Relaxed structures from a DFT study of Ta on Al's site in ScAl7N8 (Cm)

They can include metastable forms and reference structures, such as a clean host or a free molecule. Learned potentials proposed many of the starting structures, and made any amorphous part.

A periodic cell (Al27N32Sc4Ta, charge -2, atomic moments summing to 1.1 μB), relaxed in r2SCAN:
64
Lattice="-5.0116 6.3218 5.4805 5.0116 6.3218 -5.4805 -5.0257 6.3218 -5.484" pbc="T T T"
Al -0.009 11.094 -8.204
N -0.698 9.583 -7.473
Al -2.537 9.491 -7.336
Al -2.465 12.643 -7.29
N -0.561 12.646 -7.285
Al -2.536 15.799 -7.331
Sc -0.038 9.286 -5.538
Al -5.003 9.433 -5.45
N -3.053 9.458 -5.471
N 2.06 9.463 -5.482
N -2.964 12.643 -5.468
N -3.057 15.827 -5.471
Al -5.007 15.847 -5.435
Sc -5.04 12.647 -5.312
Al 2.535 7.9 -4.551
Al -2.446 11.054 -4.564
Al -2.449 14.233 -4.563
N -5.599 7.933 -4.499
Al -2.476 7.896 -4.487
N -5.624 10.882 -4.505
N -0.584 11.117 -4.538
N -5.621 14.399 -4.48
N -5.598 17.36 -4.501
N -0.675 7.837 -4.241
N -3.069 11.029 -2.761
Al -0.007 11.048 -2.782
N -3.062 14.255 -2.764
N -3.125 4.747 -2.683
N 1.916 4.774 -2.718
Al -5.02 7.874 -2.722
N -3.123 7.898 -2.683
N 1.923 7.872 -2.712
Al -5.005 10.944 -2.726
Al -5.008 14.313 -2.67
Al 0.015 4.771 -2.615
Al 0.021 7.877 -2.604
N -5.662 12.613 -2.229
N -5.702 9.394 -1.988
N -0.61 12.642 -1.986
Al -7.513 12.637 -1.943
Al -2.487 12.646 -1.889
N -0.534 3.131 -1.783
Al -2.45 3.158 -1.817
Al -2.503 6.322 -1.795
N -0.617 6.322 -1.764
Al -2.45 9.483 -1.811
N -0.537 9.512 -1.773
Ta -5.128 12.658 -0.247
Sc -9.979 12.645 -0.062
N -7.857 12.645 -0.051
Al -4.996 6.321 0.037
N -3.035 6.321 0.05
N -2.948 9.501 0.004
Sc -5.047 9.672 -0.047
N -2.966 12.647 -0.032
Al -2.483 4.69 0.935
N -5.595 7.847 0.941
Al -2.476 7.95 0.942
Al -2.475 11.071 0.926
Al -7.495 11.069 0.991
N -5.699 11.129 1.226
N -3.124 4.723 2.733
Al -5.016 7.913 2.697
N -3.121 7.914 2.736

A periodic cell (Al55N64Sc8Ta, charge -2, atomic moments summing to 1.1 μB), relaxed in r2SCAN:
128
Lattice="-10.0372 -6.3218 -0.0035 10.0372 -6.3218 0.0035 0.0141 -6.3218 10.9645" pbc="T T T"
N -2.915 -9.498 0
Al 0.032 -9.492 0.033
N 1.973 -9.492 0.018
Sc -0.029 -6.322 0
N 2.06 -6.322 0.007
Al 5.041 -6.323 0.045
N 7.003 -6.321 0.014
Al 0.028 -3.152 0.033
N 1.97 -3.154 0.018
N -2.915 -3.143 0
Al -2.474 -11.056 0.935
Al -2.459 -7.929 0.926
Al 2.59 -7.901 0.937
Al 7.563 -7.909 0.938
Al -2.458 -4.711 0.927
Al 2.588 -4.744 0.937
Al 2.551 -11.067 0.989
N -0.574 -10.991 0.99
N -0.564 -8.008 1.001
Al -7.495 -7.9 0.988
N 4.457 -7.843 0.976
N 4.459 -4.801 0.975
N -0.564 -4.636 1.003
N -0.573 -1.651 0.991
N -5.697 -7.841 1.207
N -5.687 -4.812 1.218
Al -4.986 -11.069 2.731
Al 0.061 -7.926 2.747
Al 5.051 -7.898 2.733
Al 0.061 -4.719 2.748
N -3.07 -11.073 2.754
Al 0.015 -11.054 2.76
N 1.904 -11.059 2.797
Al 5.066 -11.087 2.848
Al -10.023 -7.911 2.758
N -8.135 -7.908 2.796
Al -4.977 -7.881 2.837
N -3.06 -7.879 2.759
N 1.967 -7.924 2.763
N 6.968 -7.893 2.758
N -3.056 -4.764 2.762
N 1.967 -4.721 2.763
N -0.622 -9.479 3.544
N -0.62 -3.166 3.546
Al -2.503 -9.477 3.634
Al 7.537 -9.488 3.638
Al 2.545 -6.323 3.641
N 4.424 -6.322 3.557
Al -2.457 -12.643 3.657
N -0.545 -12.643 3.675
Al 2.521 -12.644 3.669
Al -7.436 -9.472 3.664
N -5.522 -9.496 3.708
Al 2.601 -9.495 3.666
N 4.515 -9.472 3.708
N -5.632 -6.324 3.652
Al -2.404 -6.323 3.654
N -0.485 -6.323 3.664
Sc -5.032 -12.641 5.52
N -2.952 -12.644 5.479
Al 0.042 -12.644 5.509
N 1.981 -12.644 5.519
Sc 5.069 -12.643 5.535
Sc -10.023 -9.482 5.472
N -7.959 -9.476 5.486
Al -4.964 -9.476 5.526
N -3.005 -9.469 5.492
Sc 0.011 -9.484 5.474
N 2.076 -9.491 5.486
Al 5.074 -9.493 5.521
N 7.032 -9.495 5.496
N -2.9 -6.322 5.48
Al 0.069 -6.322 5.514
N 2.026 -6.322 5.508
Al -2.457 -14.214 6.411
Al 2.571 -14.234 6.438
Al -2.457 -11.073 6.411
Al 2.569 -11.053 6.437
Al 7.6 -11.078 6.432
Al -7.442 -11.031 6.434
Al -2.438 -7.887 6.428
Al 2.59 -7.935 6.434
N -0.573 -14.135 6.459
N -0.572 -11.153 6.458
N 4.45 -10.978 6.478
N -5.569 -10.934 6.476
N -5.587 -7.984 6.471
N 4.465 -8.035 6.462
N -0.56 -7.807 6.467
N -0.56 -4.836 6.468
N -3.039 -14.249 8.211
Al 0.044 -14.21 8.22
N 1.937 -14.204 8.238
Al -10.001 -11.074 8.226
N -8.114 -11.059 8.22
Al 0.043 -11.077 8.22
N 1.939 -11.083 8.238
Al 5.059 -11.066 8.244
N 6.979 -11.054 8.237
N -3.035 -11.038 8.208
Al -4.976 -7.893 8.237
N -3.057 -7.908 8.233
Al 0.033 -7.892 8.229
N 1.92 -7.91 8.221
Al -4.976 -10.988 8.293
Al 5.065 -7.994 8.256
N -5.632 -12.667 8.797
N -0.585 -12.644 9.005
N 4.364 -9.553 8.992
N -5.677 -9.398 8.98
N -0.606 -6.321 9.036
Al -2.426 -15.8 9.146
N -0.509 -15.803 9.142
Al 2.517 -15.798 9.126
Al -7.478 -12.646 9.057
Al -2.453 -12.64 9.074
Al 2.587 -12.644 9.147
N 4.505 -12.64 9.149
Al 7.543 -12.643 9.138
Al -2.428 -9.488 9.145
N -0.51 -9.484 9.142
Al 2.514 -9.489 9.126
Ta -5.016 -12.63 10.75
Sc -5.006 -15.625 10.928
N -7.871 -12.645 10.928
N -2.87 -12.642 10.945
Sc -5.008 -9.672 10.915
Sc -9.969 -12.643 10.955

A periodic cell (Al27N32Sc4Ta, charge -2, atomic moments summing to 1.2 μB), relaxed in r2SCAN:
64
Lattice="-5.0116 6.3218 5.4805 5.0116 6.3218 -5.4805 -5.0257 6.3218 -5.484" pbc="T T T"
Al -0.002 11.023 -8.181
N -0.675 9.488 -7.398
Al -2.545 9.464 -7.299
Al -2.466 12.623 -7.296
N -0.569 12.614 -7.292
Al -2.532 15.806 -7.31
Sc 0.096 9.347 -5.473
N -3.174 9.482 -5.491
N 2.186 9.566 -5.537
Sc -5.022 12.64 -5.452
N -2.953 12.611 -5.469
Al 0.002 12.602 -5.451
N -3.061 15.789 -5.461
Al -4.996 15.78 -5.438
Ta 0.033 6.593 -5.335
Al 2.343 7.877 -4.589
Al -2.471 11.009 -4.568
Al -2.475 14.196 -4.555
Al -2.749 7.895 -4.521
N -5.668 7.99 -4.472
N -5.618 10.971 -4.502
N -0.598 11.102 -4.519
N -5.615 14.309 -4.471
N -5.584 17.23 -4.451
N -0.959 7.922 -4.293
Al -5.001 11.01 -2.762
N -3.09 11.003 -2.76
Al 0.013 11.041 -2.768
N -3.076 14.223 -2.754
N -3.115 4.733 -2.721
N 1.925 4.736 -2.722
Al 0.016 4.768 -2.731
Al -5.091 7.902 -2.711
N -3.206 7.9 -2.661
Al 0.035 7.862 -2.724
Al -5.003 14.226 -2.665
N 1.954 7.888 -2.634
N -5.607 12.574 -1.959
N -0.601 12.629 -2.038
N -0.533 3.137 -1.864
Al -2.435 3.163 -1.86
N -0.658 6.307 -1.887
N -5.675 9.487 -1.923
Al -2.475 12.602 -1.925
Al -2.545 6.319 -1.828
Al -2.462 9.452 -1.822
N -0.539 9.473 -1.791
Al -7.517 12.619 -1.834
N -2.712 12.507 -0.082
Al -0.096 3.145 0.009
N -3.058 6.327 0.03
Sc -5.048 9.504 0.008
N -2.967 9.454 0.011
N -8.112 12.625 -0.026
Sc -0.239 12.618 -0.024
Al -2.46 4.743 0.936
Al -7.574 11.086 0.938
N -5.61 7.798 0.951
Al -2.468 7.903 0.952
Al -2.434 10.988 0.955
N -5.704 11.098 1.044
N -3.1 4.725 2.739
Al -4.983 7.88 2.709
N -3.087 7.882 2.75

A periodic cell (Al27N32Sc4Ta, charge -3, atomic moments summing to 1.7 μB), relaxed in r2SCAN:
64
Lattice="-5.0116 6.3218 5.4805 5.0116 6.3218 -5.4805 -5.0257 6.3218 -5.484" pbc="T T T"
Al 0.009 11.062 -8.181
N -0.68 9.53 -7.431
Al -2.535 9.498 -7.34
Al -2.452 12.667 -7.344
N -0.549 12.666 -7.322
N 2.438 6.344 -5.465
Sc 0.056 9.271 -5.521
N -3.062 9.492 -5.498
N 2.155 9.548 -5.488
N -2.904 12.666 -5.512
N -3.06 15.842 -5.498
Al -4.991 9.517 -5.445
Sc -4.973 12.666 -5.392
Al -4.99 15.817 -5.447
Al 2.592 7.979 -4.558
Al -2.4 11.059 -4.609
N -0.537 11.122 -4.583
Al -2.4 14.273 -4.609
Al -2.564 7.878 -4.525
N -5.551 8.059 -4.457
N -5.573 10.986 -4.463
N -5.573 14.348 -4.466
N -5.552 17.274 -4.458
N -0.753 7.825 -4.343
N -3.004 11.032 -2.818
Al 0.008 11.077 -2.809
N -3.006 14.302 -2.818
N -3.117 4.765 -2.677
Al -0.008 4.795 -2.698
N 1.913 4.78 -2.747
Al -5.002 7.949 -2.7
N -3.118 7.925 -2.678
Al -0.008 7.894 -2.7
N 1.913 7.91 -2.748
Al -4.955 14.266 -2.654
Al -4.953 11.071 -2.647
N -5.752 12.671 -2.068
N -0.607 12.667 -2.063
N -5.692 9.482 -1.952
Al -7.546 9.513 -1.86
Al -7.586 12.667 -1.856
Al -2.506 12.667 -1.916
Al -2.422 3.19 -1.834
N -0.514 3.174 -1.808
Al -2.5 6.345 -1.811
N -0.614 6.345 -1.828
Al -2.421 9.5 -1.836
N -0.514 9.515 -1.809
Ta -4.741 12.663 -0.209
Al -4.977 6.345 0.012
N -3.019 6.344 0.034
N -2.857 9.462 -0.009
Sc -4.955 9.741 -0.041
N -8.108 12.667 -0.03
Sc -0.221 12.666 -0.04
N -5.548 7.888 0.899
Al -2.432 7.928 0.949
Al -2.422 11.031 0.922
Al -2.431 4.76 0.95
Al -7.576 11.134 0.956
N -5.764 11.187 1.139
N -3.118 4.751 2.725
Al -5.002 7.935 2.672
N -3.118 7.939 2.724

A periodic cell (Al55N64Sc8Ta, charge -3, atomic moments summing to 1.7 μB), relaxed in r2SCAN:
128
Lattice="-10.0372 -6.3218 -0.0035 10.0372 -6.3218 0.0035 0.0141 -6.3218 10.9645" pbc="T T T"
Al 0.008 -9.505 0.033
N 1.936 -9.5 0.016
N -2.581 -6.321 0.046
Sc -0.216 -6.322 0.002
N 1.977 -6.322 0.013
Al 5.005 -6.321 0.049
N 6.978 -6.322 0.016
Al 0.007 -3.139 0.034
N 1.936 -3.144 0.017
Al -2.494 -11.066 0.941
Al -2.453 -7.963 0.928
Al 2.536 -7.896 0.926
Al 7.543 -7.9 0.944
Al -2.452 -4.68 0.929
Al 2.536 -4.747 0.926
Al 2.481 -11.087 0.983
N -0.603 -10.995 1.01
N -0.555 -8.058 1.028
Al -7.556 -7.878 0.98
N 4.422 -7.847 0.971
N 4.422 -4.796 0.971
N -0.555 -4.585 1.028
N -0.604 -1.648 1.01
N -5.761 -7.809 1.155
N -5.761 -4.833 1.156
Al 5.013 -7.896 2.728
Al 5.013 -4.748 2.728
N -3.105 -11.076 2.754
Al -0.017 -11.05 2.77
N 1.868 -11.053 2.813
Al 5.01 -11.087 2.797
N -8.169 -7.912 2.81
Al -5.028 -7.877 2.794
N -3.104 -7.89 2.752
Al 0.041 -7.933 2.754
N 1.944 -7.922 2.775
N 6.933 -7.889 2.758
Al 10.021 -7.915 2.774
N -3.104 -4.753 2.752
Al 0.041 -4.71 2.755
N 1.944 -4.721 2.775
Al -2.542 -9.476 3.633
N -0.659 -9.48 3.561
Al 7.496 -9.489 3.637
N -5.666 -6.321 3.632
Al -2.449 -6.322 3.633
Al 2.518 -6.322 3.648
N 4.396 -6.322 3.563
N -0.659 -3.164 3.561
Al -2.485 -12.643 3.655
N -0.574 -12.643 3.675
Al 2.489 -12.643 3.666
Al -7.46 -9.475 3.666
N -5.552 -9.491 3.7
Al 2.577 -9.49 3.669
N 4.486 -9.474 3.703
N -0.522 -6.322 3.659
Sc -5.044 -12.644 5.524
N -2.965 -12.644 5.473
Al 0.024 -12.644 5.503
N 1.967 -12.644 5.52
Sc 5.021 -12.643 5.529
N -7.972 -9.486 5.492
Al -5 -9.485 5.531
N -3.047 -9.47 5.482
Sc 0 -9.471 5.475
N 2.065 -9.479 5.495
Al 5.037 -9.479 5.535
N 6.99 -9.495 5.486
N -2.947 -6.322 5.467
Al 0.028 -6.322 5.511
N 1.988 -6.322 5.513
Sc 0 -3.172 5.476
Al -2.466 -14.221 6.395
Al 2.543 -14.239 6.444
N -0.58 -14.141 6.438
Al -2.466 -11.066 6.395
N -0.58 -11.146 6.437
Al 7.552 -11.076 6.425
Al 2.543 -11.048 6.444
Al -2.485 -7.888 6.422
Al -7.466 -11.042 6.453
N 4.422 -10.972 6.486
N -5.592 -10.95 6.492
N -5.616 -7.993 6.483
N 4.446 -8.015 6.497
Al 2.571 -7.923 6.457
N -0.607 -7.805 6.461
N -0.607 -4.839 6.462
N -3.03 -14.272 8.172
Al 0.019 -14.208 8.214
N 1.918 -14.212 8.24
N -8.162 -11.06 8.225
Al 0.019 -11.079 8.213
N 1.918 -11.076 8.239
N 6.935 -11.056 8.232
N -3.031 -11.016 8.172
N -3.102 -7.909 8.228
Al -0.005 -7.892 8.222
N 1.876 -7.906 8.229
Al -0.005 -4.752 8.222
Al -4.963 -14.248 8.321
Al 5.016 -14.239 8.259
Al -4.964 -11.039 8.319
Al 5.016 -11.048 8.259
N -5.729 -12.642 8.897
N -0.612 -12.644 8.955
N 4.342 -9.518 9.018
N -5.695 -9.448 9.014
N -0.661 -6.322 9.009
Al -2.443 -15.802 9.134
N -0.531 -15.807 9.136
Al 2.487 -15.808 9.135
Al -7.547 -12.644 9.108
Al -2.521 -12.644 9.091
Al 7.494 -12.644 9.125
Al -2.444 -9.486 9.134
N -0.531 -9.48 9.136
Al 2.487 -9.48 9.135
Al 2.529 -12.644 9.17
N 4.463 -12.644 9.157
Ta -4.744 -12.644 10.776
Sc -4.98 -15.595 10.937
Sc -4.98 -9.691 10.938
N -2.879 -15.858 10.954
N -8.027 -12.644 10.95
Sc 9.996 -12.643 10.958
N -2.879 -9.43 10.955

A periodic cell (Al55N64Sc8Ta, charge -1, atomic moments summing to 0.6 μB), relaxed in r2SCAN:
128
Lattice="-10.0372 -6.3218 -0.0035 10.0372 -6.3218 0.0035 0.0141 -6.3218 10.9645" pbc="T T T"
Al 0.032 -9.489 0.03
N 1.976 -9.495 0.018
N 2.067 -6.322 0.006
Al 5.049 -6.322 0.04
N 7.011 -6.322 0.015
Al 0.031 -3.155 0.031
N 1.974 -3.15 0.018
Al -2.471 -11.054 0.937
Al -2.449 -7.933 0.923
Al 2.584 -7.901 0.935
Al 7.566 -7.911 0.941
Al -2.449 -4.711 0.924
Al 2.584 -4.743 0.935
Al 2.52 -11.073 0.997
N -0.573 -10.985 0.992
N -0.561 -8.005 0.997
Al -7.518 -7.893 0.994
N 4.461 -7.847 0.968
N 4.46 -4.797 0.968
N -0.561 -4.639 0.997
N -0.573 -1.659 0.992
N -5.708 -7.807 1.182
N -5.706 -4.837 1.181
Al -4.987 -11.069 2.725
N -3.073 -7.88 2.747
Al 0.054 -7.925 2.745
Al 5.051 -7.898 2.729
N -3.073 -4.764 2.748
Al 0.054 -4.72 2.746
N -3.073 -11.074 2.753
Al 0.009 -11.05 2.763
N 1.899 -11.057 2.802
Al 5.047 -11.091 2.831
Al -10.028 -7.915 2.76
N -8.138 -7.91 2.798
Al -4.99 -7.876 2.827
N 1.96 -7.924 2.757
N 6.965 -7.892 2.756
N 1.96 -4.721 2.758
N -0.63 -9.475 3.544
N 4.411 -6.322 3.536
N -0.63 -3.169 3.544
Al -2.51 -9.476 3.63
Al 7.527 -9.491 3.634
N -5.64 -6.322 3.646
Al -2.42 -6.322 3.648
Al 2.531 -6.323 3.632
Al -2.452 -12.644 3.653
N -0.543 -12.644 3.674
Al 2.513 -12.644 3.672
Al -7.445 -9.476 3.662
N -5.53 -9.495 3.696
Al 2.593 -9.49 3.666
N 4.508 -9.471 3.699
N -0.499 -6.322 3.658
N -2.951 -12.644 5.477
Al 0.043 -12.644 5.509
N 1.985 -12.644 5.521
Sc 5.052 -12.644 5.54
N -7.962 -9.479 5.484
Al -4.97 -9.476 5.515
N -3.015 -9.474 5.491
Sc 0.008 -9.482 5.472
N 2.076 -9.487 5.487
Al 5.067 -9.489 5.519
N 7.022 -9.492 5.495
N -2.916 -6.322 5.476
Al 0.055 -6.322 5.506
N 2.014 -6.322 5.497
Sc 5.011 -6.322 5.485
Sc 0.008 -3.162 5.472
Al -2.451 -14.214 6.405
Al 2.569 -14.238 6.436
Al -2.451 -11.073 6.404
Al 7.591 -11.079 6.428
Al -7.462 -11.039 6.421
Al 2.568 -11.05 6.436
Al -2.446 -7.887 6.425
Al 2.576 -7.927 6.425
N -0.571 -14.135 6.46
N -0.57 -11.153 6.459
N -5.581 -10.953 6.46
N 4.449 -10.967 6.487
N -5.588 -7.999 6.483
N 4.456 -8.012 6.464
N -0.566 -7.808 6.464
N -0.567 -4.836 6.464
N -3.042 -14.244 8.212
Al 0.057 -14.214 8.216
N 1.951 -14.21 8.241
Al -10.006 -11.074 8.22
N -8.109 -11.062 8.218
Al 0.057 -11.074 8.216
N 1.951 -11.078 8.24
N 6.977 -11.052 8.237
Al -4.956 -10.971 8.217
N -3.041 -11.044 8.211
Al 5.081 -7.995 8.222
Al -4.977 -7.908 8.248
N -3.06 -7.914 8.234
Al 0.031 -7.892 8.224
N 1.928 -7.905 8.221
Al 5.06 -11.059 8.251
N -5.616 -12.644 8.897
N -0.567 -12.644 8.998
N 4.379 -9.525 9.01
N -5.657 -9.443 9.007
N -0.607 -6.322 9.028
Al -2.421 -15.805 9.143
N -0.505 -15.803 9.139
Al 2.517 -15.802 9.128
Al -7.516 -12.644 9.07
Al -2.425 -12.644 9.063
Al 2.592 -12.644 9.147
Al 7.541 -12.644 9.132
Al -2.421 -9.483 9.143
N -0.506 -9.485 9.14
Al 2.517 -9.487 9.129
N 4.509 -12.644 9.151
Ta -4.99 -12.646 10.735
N -7.903 -12.645 10.929
N -2.86 -12.643 10.929
N -2.902 -15.821 10.961
Sc -4.999 -15.636 10.951
Sc -10.002 -12.644 10.957
Sc -0.007 -12.644 10.962
Sc -4.999 -9.65 10.952
N -2.902 -9.467 10.961

A periodic cell (Al27N32Sc4Ta, charge +2), relaxed in HSE06:
64
Lattice="-5.0116 6.3218 5.4805 5.0116 6.3218 -5.4805 -5.0257 6.3218 -5.484" pbc="T T T"
Al 0.014 11.057 -8.209
N -0.632 9.484 -7.408
Al -2.52 9.477 -7.323
Al -2.442 12.641 -7.296
N -0.53 12.642 -7.296
Ta -0.06 6.324 -5.471
N 1.916 6.319 -5.461
Al -5 9.473 -5.463
N -3.042 9.483 -5.468
N 2.048 9.474 -5.483
Sc -0.005 9.55 -5.489
N -2.982 12.642 -5.485
Al -4.999 15.809 -5.464
N -3.041 15.802 -5.47
Al -2.525 7.93 -4.514
N -0.595 7.853 -4.459
N -5.59 7.963 -4.506
Al 2.576 7.955 -4.513
N -5.613 10.96 -4.517
Al -2.48 11.086 -4.547
N -0.598 11.165 -4.486
Al -2.479 14.199 -4.548
N -5.613 14.325 -4.513
N -5.589 17.319 -4.506
Al -4.978 10.989 -2.788
Al -4.977 14.296 -2.785
N -3.085 4.725 -2.721
Al 0.047 4.735 -2.666
N 1.941 4.752 -2.725
Al -4.997 7.905 -2.728
N -3.085 7.916 -2.72
Al 0.049 7.904 -2.661
N 1.943 7.886 -2.726
N -3.084 11.049 -2.726
Al 0.02 11.083 -2.732
N -3.083 14.235 -2.728
N -0.62 6.319 -1.949
N -5.643 9.479 -1.928
Al -7.506 12.643 -1.885
N -5.563 12.641 -1.896
Al -2.489 12.643 -1.891
N -0.62 12.643 -1.901
N -0.526 3.148 -1.818
Al -2.44 3.157 -1.825
Al -2.513 6.32 -1.838
Al -7.532 9.485 -1.845
Al -2.439 9.484 -1.824
N -0.526 9.494 -1.818
Al -4.982 6.32 0.031
N -3.029 6.321 0.014
Sc -0.019 6.322 0
Sc -5.018 9.409 -0.006
N -2.963 9.489 -0.002
Sc -9.961 12.64 -0.008
N -7.846 12.642 -0.004
Al -2.469 4.727 0.937
Al -2.469 7.914 0.938
N -5.609 7.796 0.994
Al -7.536 11.031 0.966
Al -2.435 11.007 0.969
N -5.606 11.111 1.015
Al -4.992 7.881 2.748
N -3.081 4.75 2.751
N -3.081 7.892 2.752

A periodic cell (Al27N32Sc4Ta, charge +1, net moment 1 μB), relaxed in HSE06:
64
Lattice="-5.0116 6.3218 5.4805 5.0116 6.3218 -5.4805 -5.0257 6.3218 -5.484" pbc="T T T"
Al 0.012 11.051 -8.203
N -0.626 9.473 -7.404
Al -2.513 9.475 -7.325
Al -2.442 12.64 -7.303
N -0.53 12.64 -7.292
N 1.961 6.319 -5.475
Al -4.997 9.462 -5.461
N -3.045 9.485 -5.471
Sc 0.016 9.514 -5.475
N 2.069 9.47 -5.478
N -2.971 12.64 -5.488
Al -4.997 15.818 -5.461
N -3.046 15.795 -5.471
Al -2.466 11.083 -4.551
Al -2.466 14.197 -4.551
Al -2.506 7.943 -4.501
Al 2.563 7.906 -4.544
N -5.58 7.955 -4.501
N -5.603 10.951 -4.523
N -0.584 11.158 -4.496
N -5.603 14.33 -4.523
N -5.579 17.327 -4.501
N -0.623 7.895 -4.407
Al -4.961 10.987 -2.795
Al -4.962 14.294 -2.795
N -3.093 4.721 -2.706
Al 0.057 4.733 -2.669
N 1.956 4.75 -2.726
Al -5 7.908 -2.723
N -3.093 7.916 -2.706
Al 0.058 7.904 -2.67
N 1.956 7.887 -2.725
N -3.065 11.047 -2.735
Al 0.02 11.077 -2.736
N -3.065 14.234 -2.735
N -5.572 12.641 -1.995
N -0.613 6.319 -1.93
N -5.637 9.486 -1.923
Al -7.5 12.64 -1.913
N -0.602 12.64 -1.902
N -0.522 3.141 -1.809
Al -2.434 3.151 -1.819
Al -2.507 6.319 -1.837
Al -7.525 9.484 -1.844
Al -2.434 9.486 -1.819
N -0.522 9.496 -1.809
Al -2.489 12.64 -1.848
Ta -5.199 12.639 -0.051
Al -4.974 6.319 0.03
N -3.019 6.319 0.019
Sc -0.007 6.319 0.006
Sc -4.995 9.446 0.005
N -2.942 9.489 0.002
Sc -9.933 12.641 -0.006
N -7.795 12.64 -0.014
Al -2.457 4.717 0.935
Al -2.457 7.92 0.935
Al -2.448 11.054 0.937
N -5.596 7.801 0.985
Al -7.519 11.015 0.98
N -5.637 11.063 1.074
N -3.083 4.741 2.742
Al -4.992 7.882 2.745
N -3.083 7.896 2.742

A periodic cell (Al27N32Sc4Ta, net moment 2 μB), relaxed in HSE06:
64
Lattice="-5.0116 6.3218 5.4805 5.0116 6.3218 -5.4805 -5.0257 6.3218 -5.484" pbc="T T T"
Al 0 11.056 -8.196
N -0.636 9.488 -7.4
Al -2.519 9.476 -7.323
Al -2.45 12.645 -7.299
N -0.54 12.636 -7.29
Al -2.523 15.799 -7.334
N -3.04 9.475 -5.465
Sc -0.007 9.482 -5.461
N 2.055 9.468 -5.47
N -2.966 12.648 -5.479
Al -5.003 15.828 -5.473
N -3.051 15.805 -5.475
Al -4.995 9.457 -5.435
Sc -5.031 12.649 -5.431
Al -2.467 11.08 -4.551
Al -2.447 14.217 -4.554
N -5.587 7.939 -4.51
Al -2.479 7.913 -4.505
Al 2.556 7.902 -4.539
N -5.602 10.945 -4.501
N -0.585 11.161 -4.507
N -5.615 14.357 -4.529
N -5.584 17.33 -4.499
N -0.617 7.852 -4.422
Al -4.969 14.321 -2.802
N -3.112 4.725 -2.687
N 1.95 4.753 -2.719
Al -5.002 7.886 -2.735
N -3.093 7.903 -2.71
Al 0.034 7.892 -2.689
N 1.934 7.878 -2.727
Al -4.985 10.993 -2.733
N -3.067 11.046 -2.746
Al 0.016 11.081 -2.748
N -3.065 14.246 -2.739
Al 0.047 4.745 -2.611
N -5.669 9.429 -1.98
N -5.587 12.704 -2.045
N -0.616 6.335 -1.871
Al -7.492 12.642 -1.915
Al -2.488 12.638 -1.864
N -0.605 12.65 -1.93
N -0.525 3.138 -1.774
Al -2.437 3.157 -1.809
Al -2.507 6.319 -1.821
Al -2.441 9.486 -1.825
N -0.525 9.503 -1.82
Ta -5.151 12.494 -0.105
Al -4.983 6.343 0.033
N -3.026 6.319 0.03
N -2.944 9.488 -0.008
Sc -5.027 9.572 -0.046
Sc -9.951 12.637 -0.026
N -7.826 12.628 -0.024
N -3.025 12.646 -0.007
Al -2.457 4.713 0.939
Al -2.475 7.934 0.931
Al -2.456 11.049 0.927
N -5.587 7.843 0.965
Al -7.521 11.024 0.995
N -5.677 11.075 1.202
N -3.091 4.743 2.74
Al -4.999 7.905 2.726
N -3.093 7.903 2.742

A periodic cell (Al27N32Sc4Ta, charge -1, net moment 1 μB), relaxed in HSE06:
64
Lattice="-5.0116 6.3218 5.4805 5.0116 6.3218 -5.4805 -5.0257 6.3218 -5.484" pbc="T T T"
Al 0.005 11.06 -8.184
N -0.665 9.518 -7.422
Al -2.529 9.481 -7.33
Al -2.457 12.637 -7.315
N -0.555 12.637 -7.295
Al -2.53 15.79 -7.334
Sc 0.001 9.293 -5.495
N -3.053 9.463 -5.475
N 2.087 9.478 -5.483
N -2.937 12.636 -5.483
N -3.045 15.809 -5.475
Al -4.995 9.457 -5.449
Sc -5.001 12.639 -5.399
Al -4.989 15.813 -5.45
Al 2.567 7.918 -4.562
Al -2.427 11.044 -4.576
Al -2.427 14.225 -4.575
Al -2.536 7.871 -4.495
N -5.578 7.97 -4.48
N -5.602 10.937 -4.501
N -0.556 11.094 -4.544
N -5.599 14.339 -4.496
N -5.571 17.3 -4.479
N -0.718 7.789 -4.321
N -3.054 11.031 -2.764
Al 0.033 11.044 -2.785
N -3.048 14.239 -2.764
N -3.114 4.729 -2.679
Al 0.01 4.763 -2.652
N 1.925 4.756 -2.738
Al -5.011 7.893 -2.705
N -3.12 7.901 -2.675
Al 0.004 7.866 -2.665
N 1.922 7.872 -2.742
Al -4.977 10.96 -2.75
Al -4.972 14.319 -2.741
N -5.607 12.64 -2.04
N -0.565 12.635 -2.005
N -5.675 9.439 -1.942
Al -7.536 12.634 -1.881
Al -2.425 12.633 -1.935
N -0.519 3.129 -1.797
Al -2.433 3.155 -1.818
Al -2.508 6.315 -1.805
N -0.617 6.317 -1.815
Al -2.436 9.473 -1.817
N -0.521 9.497 -1.797
Ta -4.945 12.633 -0.2
N -2.829 12.625 -0.055
Al -4.989 6.312 0.03
N -3.032 6.315 0.04
N -2.932 9.47 0
Sc -5.02 9.648 -0.012
N -7.984 12.634 -0.034
Sc -0.05 12.635 -0.033
Al -2.464 4.709 0.932
N -5.566 7.854 0.936
Al -2.462 7.918 0.934
Al -2.433 11.02 0.927
Al -7.534 11.08 0.985
N -5.711 11.159 1.17
N -3.083 4.728 2.735
Al -4.977 7.904 2.697
N -3.081 7.899 2.737
